Relaxed surfaces of Ti3AlN (Cmcm)

Miller indices refer to the conventional cell with roughly a = 3.1 Å, b = 10.7 Å, c = 8.3 Å. A slab's termination, or an adsorbate's site, needn't be the most stable one. Unless it was free, the lattice is the bulk crystal's, which may come from another functional.

A (010) slab (6 Al, 6 N and 18 Ti atoms), relaxed in r2SCAN:
30
Lattice="3.0574 0 0 0 8.4171 0 0 0 30.7666" pbc="T T F"
Al 0 2.104 7.386
Ti 0 4.64 8.742
Ti 0 7.985 8.742
Ti 1.529 2.104 9.597
N 1.529 4.229 9.992
N 1.529 8.397 9.992
Ti 1.529 6.313 10.489
Ti 0 0.297 11.349
Ti 0 3.912 11.349
Al 1.529 2.104 12.713
Al 0 6.313 12.722
Ti 1.529 4.505 14.041
Ti 1.529 8.121 14.041
Ti 0 2.104 14.992
N 0 0 15.383
N 0 4.209 15.383
Ti 0 6.313 15.774
Ti 1.529 0.296 16.725
Ti 1.529 3.913 16.725
Al 0 2.104 18.045
Al 1.529 6.313 18.053
Ti 0 4.506 19.418
Ti 0 8.12 19.418
Ti 1.529 2.104 20.277
N 1.529 0.021 20.774
N 1.529 4.188 20.774
Ti 1.529 6.313 21.169
Ti 0 0.432 22.025
Ti 0 3.777 22.025
Al 0 6.313 23.381
